Relaxed structures: amorphous Nb32Ta7Te61 oxide

A learned potential made each cell by melting and quenching, and DFT then relaxed it at 0 K.

A cell of the glass, with its volume free (Nb10O68Ta2Te19), relaxed in r2SCAN+rVV10:
99
Lattice="11.3831 0 0 0 11.3831 0 0 0 11.3831" pbc="T T T"
O 8.663 1.755 0.055
O 6.444 3.331 0.146
O 9.182 6.928 0.121
Nb 4.531 3.853 0.246
O 8.672 4.57 0.477
Nb 10.518 5.263 0.491
O 10.02 9.812 0.497
O 6.62 11.19 0.483
O 4.885 5.766 0.607
O 0.194 6.873 0.581
O 7.274 8.49 0.621
O 11.049 3.243 0.795
Te 7.904 2.984 1.228
O 2.842 7.259 1.315
Nb 9.068 8.671 1.393
O 1.225 1.668 1.568
Te 5.207 0.059 1.701
Te 4.691 7.121 1.883
O 4.426 3.322 1.953
Nb 1.138 7.627 2.059
O 1.215 9.371 2.111
O 10.798 4.998 2.352
O 6.196 1.471 2.5
O 1.969 4.219 2.557
Nb 0.412 3.159 2.679
O 6.616 6.312 2.682
O 8.267 9.841 2.713
O 10.305 7.956 2.79
Te 9.321 0.464 3.05
O 5.68 10.216 3.06
O 10.085 2.259 3.329
O 4.047 6.047 3.347
Te 2.043 0.305 3.457
O 3.852 1 3.663
O 6.51 3.903 3.815
O 1.569 6.842 3.761
O 10.678 10.846 3.832
Nb 5.082 2.572 3.915
O 1.286 1.912 4.052
Ta 2.425 5.164 4.19
Te 6.233 5.773 4.439
Nb 7.014 9.592 4.375
O 8.144 0.39 4.586
O 3.803 3.726 4.591
O 0.525 4.379 4.631
O 6.142 8.052 4.576
Te 10.567 8.773 4.68
Te 10.038 5.074 4.793
O 8.715 8.846 4.955
O 1.928 10.687 5.043
O 7.968 5.904 5.238
O 10.623 6.816 5.214
O 5.998 1.865 5.45
Te 7.917 2.032 5.934
O 2.601 5.568 6.058
O 6.304 10.279 6.063
O 10.275 1.82 6.352
O 9.731 4.703 6.64
O 10.526 9.565 6.695
O 2.605 8.111 6.896
O 3.766 10.666 6.85
Te 1.842 10.303 7.023
Te 1.447 6.681 7.149
Te 5.11 9.361 7.222
O 1.494 0.824 7.434
O 7.887 0.841 7.358
O 7.294 3.639 7.411
Nb 8.202 5.746 7.406
O 6.335 5.973 7.44
O 9.019 7.392 7.436
Ta 11.33 1.924 7.796
O 0.584 3.668 7.837
Te 5.403 4.09 7.819
O 5.404 2.043 8.353
Te 9.954 8.948 8.382
O 3.061 3.117 8.574
O 2.219 5.898 8.716
O 0.139 7.951 8.766
O 5.67 10.208 8.764
O 2.549 9.934 8.997
Te 3.778 1.465 9.125
O 9.904 1.621 9.098
O 8.394 5.519 9.321
O 11.245 10.484 9.257
Te 8.021 1.354 9.382
Nb 1.621 4.236 9.486
O 5.338 4.566 9.606
O 7.132 7.963 9.585
O 8.024 10.919 9.737
O 1.025 2.191 9.922
O 11.354 4.837 10.225
Te 1.215 9.615 10.279
Nb 6.456 9.65 10.574
Te 7.446 6.439 10.703
O 4.215 1.975 10.886
O 2.692 4.222 11.024
O 4.826 9.373 11.194
O 1.607 11.288 11.154
Te 0.192 1.292 11.365

A cell of the glass, with its volume free (Nb10O68Ta2Te19), relaxed in r2SCAN+rVV10:
99
Lattice="11.442 0 0 0 11.442 0 0 0 11.442" pbc="T T T"
O 10.804 1.991 0.043
O 3.613 1.008 0.177
O 4.671 7.781 0.371
O 2.582 9.633 0.411
O 5.404 5.231 0.483
Te 1.105 2.313 0.689
Te 4.938 2.321 0.829
O 2.232 6.432 0.836
O 8.897 6.234 0.902
O 0.395 8.389 0.972
O 8.274 9.685 1.036
O 6.446 1.172 1.209
O 0.619 4.108 1.179
O 3.145 3.562 1.264
O 0.248 11.095 1.372
O 4.851 10.314 1.601
Ta 7.813 11.385 1.714
Te 5.638 6.191 2.041
Te 1.969 8.047 1.999
Nb 2.257 4.946 2.113
O 9.315 0.687 2.437
Te 9.715 6.774 2.515
O 4.352 1.605 2.589
Te 3.555 11.259 2.671
O 3.973 5.72 2.823
O 6.613 4.679 2.894
Te 10.961 10.54 3.004
O 1.184 6.624 3.108
O 10.183 5.064 3.169
Te 10.269 3.105 3.429
O 1.083 9.451 3.395
O 7.221 10.643 3.399
O 8.154 6.825 3.55
O 1.871 4.014 3.774
O 0.243 0.572 3.967
O 8.598 3.009 4.133
O 4.147 10.919 4.368
Te 7.439 5.127 4.584
O 6.53 1.407 4.76
O 6.028 6.319 5.019
O 11.145 3.349 5.094
Nb 7.483 11.203 5.194
Te 4.989 2.24 5.374
O 5.891 3.914 5.438
Te 1.617 7.437 5.415
O 9.251 10.677 5.457
O 11.052 7.67 5.626
O 2.111 1.788 5.681
Ta 1.658 3.771 5.668
Te 1.256 0.117 5.805
O 3.745 6.924 5.83
Te 5.158 8.586 5.752
O 1.349 5.67 5.913
O 3.509 4.066 6.174
O 6.459 10.053 6.202
Nb 4.828 5.49 6.622
O 11.18 0.764 6.661
O 8.013 0.836 6.88
O 3.918 9.454 6.853
O 10.053 5.402 7.009
O 8.588 7.589 7.127
O 5.257 1.968 7.256
O 5.837 7.635 7.252
O 1.642 8.055 7.264
O 0.725 3.551 7.384
Te 10.267 3.611 7.374
Nb 9.587 11.245 7.431
O 6.632 5.232 7.491
Te 10.456 7.6 7.452
O 10.497 9.559 7.511
O 1.95 11.055 7.706
O 4.116 5.663 8.299
Nb 2.616 9.39 8.323
Nb 7.296 6.733 8.398
Te 6.355 1.132 8.657
O 8.336 10.575 8.764
O 10.061 1.072 8.893
O 7.65 2.376 9.185
O 10.275 3.675 9.329
O 8.49 5.588 9.408
O 3.826 8.245 9.565
O 1.222 9.073 9.591
O 3.717 10.659 9.625
Te 2.879 1.12 9.738
O 6.008 6.741 9.797
O 8.19 8.071 9.781
O 5.111 1.913 9.885
Nb 9.279 1.939 10.349
Te 4.231 6.427 10.284
O 1.337 0.236 10.525
O 1.884 2.763 10.461
Nb 8.204 9.724 10.462
Te 9.736 5.132 10.733
O 10.237 9.861 10.654
O 6.25 10.022 10.675
Nb 0.562 9.963 11.146
O 8.43 0.483 11.165
Nb 4.433 9.574 11.22
O 8.779 3.673 11.382

A cell of the glass, with its volume free (Nb10O68Ta2Te19), relaxed in r2SCAN+rVV10:
99
Lattice="11.4691 0 0 0 11.4691 0 0 0 11.4691" pbc="T T T"
O 0.163 0.138 0.03
O 0.347 3.844 0.226
O 7.846 11.287 0.227
Nb 9.966 4.157 0.301
Te 10.061 9.059 0.399
Nb 6.597 10.144 0.447
Nb 4.283 1.409 0.528
O 2.616 7.806 0.523
O 8.393 3.109 0.745
O 2.828 5.15 0.944
O 5.137 11.305 1.099
O 5.834 2.464 1.207
Nb 2.009 3.491 1.173
O 9.635 7.558 1.451
Te 3.195 9.259 1.536
O 0.006 9.479 1.578
O 3.274 2.204 1.933
O 4.93 8.733 1.876
Te 0.499 11.464 1.88
O 0.592 1.994 1.957
O 9.943 4.899 2.108
O 7.334 6.3 2.229
O 7.421 9.608 2.233
O 10.116 0.357 2.339
Te 7.266 3.035 2.279
Nb 8.984 6.418 2.881
Te 1.294 6.851 2.858
O 7.81 1.459 3.087
O 1.5 4.049 3.079
O 2.289 8.51 3.09
Te 6.67 8.536 3.581
O 11.126 7.173 3.757
Te 0.363 2.764 3.935
Te 9.116 11.404 3.938
Te 4.311 5.135 4.054
O 8.524 8.02 4.064
O 1.595 1.222 4.234
O 10.536 10.046 4.224
O 5.591 3.713 4.303
O 2.271 6.255 4.336
O 8.642 5.221 4.523
O 6.307 10.084 4.646
O 5.207 6.463 5.014
O 10.047 1.094 5.106
Nb 10.673 8.484 5.329
O 5.043 1.149 5.558
O 3.476 4.364 5.61
O 1.046 3.282 5.666
O 3.153 10.783 5.718
O 0.867 8.591 5.872
Te 2.364 0.986 6.021
Nb 5.847 2.775 6.069
O 10.103 6.756 6.157
Nb 5.183 10.56 6.223
O 7.486 2.273 6.316
Te 1.808 5.081 6.397
Te 8.704 5.528 6.367
O 7.421 7.042 6.44
O 0.692 0.173 6.625
O 4.886 8.836 6.672
O 9.549 9.397 6.671
O 6.395 4.73 6.795
O 2.977 6.602 6.976
Te 5.675 6.455 7.093
Te 10.395 0.624 7.257
O 10.406 2.568 7.341
O 6.838 10.836 7.297
Te 2.437 8.315 7.733
O 4.876 2.79 7.799
O 2.299 3.979 7.89
O 4.531 11.44 7.978
O 0.756 7.559 8.218
Te 8.446 9.012 8.209
O 10.921 4.99 8.391
O 9.499 7.468 8.757
Te 6.122 0.379 8.899
O 2.377 1.489 8.869
O 11.248 0.876 9.027
Te 11.29 3.165 8.968
O 6.681 6.575 8.999
Ta 3.566 3.049 9.106
O 1.664 10.042 9.21
O 3.315 7.645 9.315
O 9.275 10.253 9.25
Nb 11.107 6.664 9.448
O 3.953 4.805 9.804
Nb 1.482 0.158 9.95
O 5.85 10.382 10.048
O 9.781 3.079 10.058
O 4.849 1.753 10.156
O 1.337 5.968 10.234
Ta 3.138 6.324 10.715
O 9.844 5.712 10.841
O 11.232 8.092 10.796
Te 6.804 6.544 10.868
O 2.807 2.831 11.027
O 7.295 8.354 11.133
O 2.836 0.2 11.329
O 5.021 6.754 11.329

A cell of the glass, with its volume free (Nb10O68Ta2Te19), relaxed in r2SCAN+rVV10:
99
Lattice="11.4411 0 0 0 11.4411 0 0 0 11.4411" pbc="T T T"
O 2.173 4.678 0.027
Nb 3.573 6.115 0.079
O 9.283 7.263 0.49
Te 11.192 7.086 0.7
O 10.395 10.79 0.651
O 7.618 10.834 0.803
O 4.858 5.491 1.185
Te 2.959 0.676 1.374
Te 7.782 6.695 1.533
O 2.62 6.881 1.636
O 1.882 2.193 1.728
Te 11.376 1.998 1.901
O 10.865 3.84 1.9
O 4.505 1.595 1.976
Te 9.076 10.572 1.99
O 10.962 8.265 2.289
O 5.25 10.718 2.332
O 7.493 8.325 2.405
O 9.344 0.951 2.511
Te 4.796 8.939 2.535
Te 5.004 4.035 2.858
O 0.682 10.914 3.038
O 6.778 1.684 3.059
O 3.139 4.529 3.143
O 9.658 6.012 3.063
O 3.069 9.174 3.219
O 0.753 5.935 3.299
Te 2.563 6.307 3.526
O 3.065 0.395 3.654
O 0.182 2.383 3.733
Te 5.109 0.878 3.765
Nb 10.463 4.465 3.776
O 5.757 5.393 3.862
O 8.953 3.385 4.007
Nb 10.865 7.653 4.093
O 7.809 10.827 4.064
Nb 8.277 1.474 4.309
O 5.563 8.844 4.259
Nb 1.816 10.4 4.294
O 4.673 2.748 4.38
O 9.5 8.796 4.618
Nb 7.519 8.982 4.635
O 0.914 8.582 4.714
O 7.617 6.986 4.772
O 9.917 1.077 5.256
O 10.66 6.143 5.341
O 11.17 3.809 5.572
O 1.976 5.587 5.639
O 1.109 0.106 5.692
Ta 0.177 1.755 5.742
Te 7.194 5.427 5.661
O 7.192 1.505 5.759
O 2.012 2.699 5.976
O 3.229 9.88 6.155
O 7.224 9.185 6.392
O 5.597 5.964 6.507
Te 3.615 2.184 6.73
Nb 0.566 5.259 6.656
Te 4.477 8.661 6.789
O 8.314 6.018 7.175
O 4.227 3.828 7.363
O 8.945 10.857 7.429
O 11.178 1.952 7.545
O 0.407 7.049 7.647
O 3.223 7.353 7.646
Te 9.262 8.955 7.703
Te 7.339 0.412 7.76
O 8.367 1.911 8.098
O 10.177 4.374 8.096
O 1.443 4.586 8.221
Nb 5.238 5.194 8.337
O 2.806 1.671 8.388
O 4.882 9.513 8.428
O 6.85 4.365 8.622
O 10.849 9.597 8.643
Te 1.698 7.958 8.673
O 5.933 6.996 8.815
Te 8.703 5.219 8.988
Nb 10.071 2.352 9.089
O 8.285 8.579 9.202
O 5.367 1.33 9.293
Te 3.733 0.381 9.596
O 7.539 11.276 9.679
O 10.197 0.669 9.853
O 4.298 5.16 9.915
O 1.941 6.642 9.973
O 8.893 3.537 10.069
Ta 0.938 4.632 10.065
Te 6.011 8.371 10.082
O 0.159 2.94 10.235
Nb 11.134 10.458 10.369
O 10.92 5.714 10.47
O 1.362 10.989 10.455
O 4.28 7.823 10.847
O 0.029 8.51 10.969
Te 6.589 0.667 11.087
O 3.292 1.531 11.068
O 5.113 10.939 11.113
O 6.786 7.059 11.401

A cell of the glass, with its volume free (Nb10O68Ta2Te19), relaxed in r2SCAN+rVV10:
99
Lattice="11.4717 0 0 0 11.4717 0 0 0 11.4717" pbc="T T T"
O 3.766 3.339 0.255
O 6.705 5.753 0.45
Nb 10.711 6.883 0.608
O 11 10.529 0.68
O 8.603 3.274 0.979
Te 1.361 0.251 1.132
O 3.275 0.753 1.143
O 5.31 7.883 1.074
Nb 7.236 7.482 1.163
O 10.68 4.986 1.309
O 0.761 7.677 1.449
O 1.938 4.9 1.451
O 5.918 3.428 1.584
O 9.235 7.525 1.589
Te 5.15 9.729 1.76
Nb 4.672 2.008 1.875
O 7.032 9.432 1.893
O 1.911 10.091 1.854
O 5.612 0.22 2.184
O 4.292 5.429 2.71
O 8.167 1.231 2.82
O 10.462 2.603 2.816
O 3.279 2.883 2.903
Te 8.676 3.108 2.911
O 7.044 6.51 2.91
Te 1.527 8.228 3.072
Ta 2.541 4.68 3.29
Te 9.929 9.947 3.332
O 5.601 2.021 3.747
O 1.627 6.426 3.678
Te 5.778 5.575 3.909
O 11.247 8.543 3.861
Te 6.751 0.539 4.004
Te 0.465 1.918 4.143
O 10.946 11.254 4.118
O 1.085 3.762 4.228
O 9.247 5.157 4.209
O 4.999 7.31 4.343
O 8.644 9.578 4.672
O 3.381 4.843 5.161
O 7.744 1.63 5.41
Te 3.45 0.702 5.523
O 10.665 2.248 5.491
Te 10.088 5.904 5.637
O 1.619 1.432 5.737
O 4.25 9.432 5.768
O 5.463 0.359 5.882
O 8.789 7.242 6.105
O 4.042 2.411 6.156
Te 4.63 7.57 6.216
O 5.929 5.982 6.295
Nb 8.312 9.112 6.598
Te 2.81 3.815 6.703
O 6.279 8.52 6.733
O 9.719 4.406 6.803
O 10.067 10.022 6.77
O 6.822 3.607 6.968
Te 6.967 1.712 7.145
O 7.275 10.676 7.07
O 3.418 11.365 7.226
Nb 10.331 2.659 7.348
Nb 5.244 10.3 7.339
Te 0.308 10.198 7.48
O 0.714 8.356 7.62
O 4.162 4.395 7.819
O 1.585 5.627 7.82
O 11.454 1.059 7.929
O 8.735 1.892 7.952
Nb 6.048 5.036 7.972
O 8.605 8.687 8.43
O 10.391 6.501 8.455
O 4.391 9.144 8.545
O 7.651 5.918 8.582
O 5.051 6.646 8.685
O 11.262 3.364 8.805
O 2.422 2.327 8.898
Nb 0.796 6.796 8.863
O 5.647 0.015 8.966
O 11.282 10.169 9.33
Nb 8.83 7.096 9.42
Nb 0.865 1.77 9.544
O 6.075 4.015 9.726
O 2.442 7.557 9.717
Te 4.286 7.684 10.039
Te 4.447 0.383 10.406
O 10.382 1.148 10.485
O 0.492 5.871 10.636
O 10.378 7.967 10.611
Te 9.974 10.819 10.618
O 1.546 0.285 10.691
O 7.688 7.893 10.836
O 9.23 5.661 10.889
Te 2.217 4.419 11.12
O 4.143 5.794 11.057
O 0.911 2.956 11.246
Te 10.022 3.97 11.338
O 5.545 1.523 11.37
Ta 5.47 4.449 11.426
O 4.993 10.219 11.356

A cell of the glass, with its volume free (Nb9O68Ta3Te19), relaxed in r2SCAN+rVV10:
99
Lattice="11.436 0 0 0 11.436 0 0 0 11.436" pbc="T T T"
Nb 10.1 11.057 0.017
O 4.894 5.139 0.06
Nb 8.386 7.847 0.331
O 1.004 4.102 0.633
O 0.72 7.291 0.575
O 3.124 7.294 0.593
O 10.521 1.358 0.786
Te 5.406 8.583 0.842
O 1.734 1.523 0.89
Te 11.047 5.31 1.177
O 7.205 9.117 1.154
Te 7.764 2.606 1.255
O 6.423 1.381 1.783
O 6.939 4.218 1.785
Nb 0.325 2.292 1.938
O 5.775 6.909 1.89
O 9.191 7.236 1.929
O 10.332 10.34 1.885
Ta 5.107 5.14 1.981
O 10.489 3.762 2.246
Nb 2.174 7.141 2.197
O 4.452 3.219 2.298
O 2.345 9.212 2.273
O 3.808 0.332 2.411
O 3.298 5.647 2.445
O 5.14 9.353 2.648
O 0.609 6.021 2.688
Ta 5.097 1.732 3.214
O 11.356 1.006 3.279
O 1.66 2.948 3.272
Te 3.642 10.141 3.38
Te 11.287 10.46 3.5
O 10.951 8.432 3.667
Te 9.588 7.184 3.907
O 5.49 5.288 3.979
O 7.869 8.102 4.023
O 2.968 7.577 4.126
O 6.396 2.582 4.325
O 5.628 11.406 4.282
O 3.77 1.787 4.753
O 10.01 10.65 4.891
Te 1.984 2.311 5.011
Te 6.966 4.449 4.961
O 5.408 8.16 5.122
Te 4.161 6.808 5.384
O 2.532 4.004 5.623
O 9.606 1.715 5.711
O 11.278 3.92 5.671
O 9.407 7.741 5.898
Te 7.368 8.066 5.91
O 7.03 6.239 6.04
Te 5.898 0.258 6.12
O 7.603 10.839 6.123
O 5.63 4.157 6.296
Te 1.063 5.242 6.422
O 0.62 8.506 6.533
O 8.495 4.122 6.577
Te 2.266 9.474 6.593
O 4.702 10.436 6.748
Nb 9.511 11.279 6.664
Te 9.962 3.065 6.926
O 3.222 7.846 6.851
O 10.934 6.024 7.291
O 11.244 0.353 7.387
O 2.383 1.264 7.477
O 9.697 9.686 7.645
Ta 10.586 7.93 7.711
Te 4.97 3.197 7.807
O 1.406 4.23 7.951
O 8.655 1.05 8.114
O 2.019 10.027 8.341
O 6.72 2.799 8.38
O 8.906 7.243 8.523
Nb 1.248 0.608 8.677
O 4.469 4.778 8.66
O 6.861 5.636 8.908
O 6.655 10.875 8.923
Te 8.707 5.478 9.151
O 0.118 7.855 9.294
Nb 7.324 1.16 9.443
O 0.667 2.193 9.502
O 4.256 7.513 9.524
Te 4.729 10.767 9.495
O 5.156 1.233 9.593
Nb 1.166 4.076 9.9
Nb 5.283 6.119 9.923
O 1.973 5.901 9.967
O 10.888 4.601 10.084
O 2.797 0.331 10.179
O 11.409 11.01 10.249
O 2.932 3.163 10.422
Te 1.813 7.699 10.448
O 8.476 0.335 10.79
O 7.297 2.679 10.876
O 8.789 6.075 10.943
O 6.587 7.41 10.852
O 9.466 9.114 11.054
O 5.198 10.596 11.287
Te 3.399 1.674 11.432
